Relaxed crystal structures

EuZnAsF (P4/nmm), relaxed in r2SCAN:
{"group": "P4/nmm", "origin": 2, "cell": {"a": 4.073, "c": 8.967}, "sites": [["Eu", "2c", 0.25, 0.25, 0.3402], ["Zn", "2a", 0.75, 0.25, 0], ["As", "2c", 0.25, 0.25, 0.8274], ["F", "2b", 0.75, 0.25, 0.5]]}

EuZn (Pm-3m), relaxed in r2SCAN:
{"group": "Pm-3m", "cell": {"a": 3.719}, "sites": [["Eu", "1a", 0, 0, 0], ["Zn", "1b", 0.5, 0.5, 0.5]]}

Eu3ZnN (Pm-3m), relaxed in r2SCAN:
{"group": "Pm-3m", "cell": {"a": 5.007}, "sites": [["Eu", "3c", 0, 0.5, 0.5], ["Zn", "1a", 0, 0, 0], ["N", "1b", 0.5, 0.5, 0.5]]}

EuZn2P2 (P-3m1), relaxed in r2SCAN:
{"group": "P-3m1", "cell": {"a": 4.059, "c": 6.891}, "sites": [["Eu", "1a", 0, 0, 0], ["Zn", "2d", "1/3", "2/3", 0.6334], ["P", "2d", "1/3", "2/3", 0.2694]]}

Eu2BeZnSi2 (P-6m2), relaxed in r2SCAN:
{"group": "P-6m2", "cell": {"a": 4.088, "c": 8.676}, "sites": [["Eu", "2g", 0, 0, 0.2566], ["Zn", "1c", "1/3", "2/3", 0], ["Si", "1e", "2/3", "1/3", 0], ["Si", "1d", "1/3", "2/3", 0.5], ["Be", "1f", "2/3", "1/3", 0.5]]}

BaEuZn2Si2 (P-3m1), relaxed in r2SCAN:
{"group": "P-3m1", "cell": {"a": 4.281, "c": 9.211}, "sites": [["Eu", "1a", 0, 0, 0], ["Ba", "1b", 0, 0, 0.5], ["Zn", "2d", "1/3", "2/3", 0.7749], ["Si", "2d", "1/3", "2/3", 0.2287]]}

SrCaZn2Si2 (P-3m1), no spin, relaxed in r2SCAN:
{"group": "P-3m1", "cell": {"a": 4.235, "c": 8.648}, "sites": [["Ca", "1a", 0, 0, 0], ["Sr", "1b", 0, 0, 0.5], ["Zn", "2d", "1/3", "2/3", 0.7662], ["Si", "2d", "1/3", "2/3", 0.2384]]}

Eu2BeZnSi2 (Pmmn), relaxed in r2SCAN:
{"group": "Pmmn", "origin": 2, "cell": {"a": 4.08, "b": 8.659, "c": 7.084}, "sites": [["Eu", "4e", 0.25, -0.001, 0.2551], ["Zn", "2a", 0.25, 0.25, 0.9165], ["Si", "2a", 0.25, 0.25, 0.5723], ["Si", "2b", 0.25, 0.75, 0.9028], ["Be", "2b", 0.25, 0.75, 0.5824]]}

SrCaBeZnSi2 (P21/m), no spin, relaxed in r2SCAN:
{"group": "P2_1/m", "cell": {"a": 8.734, "b": 4.116, "c": 7.129, "beta": 89.96}, "sites": [["Ca", "2e", -0.0023, 0.25, 0.2553], ["Sr", "2e", 0.5032, 0.25, 0.2524], ["Zn", "2e", 0.2342, 0.25, 0.9174], ["Si", "2e", 0.2389, 0.25, 0.5718], ["Si", "2e", 0.762, 0.25, 0.9027], ["Be", "2e", 0.7641, 0.25, 0.5835]]}
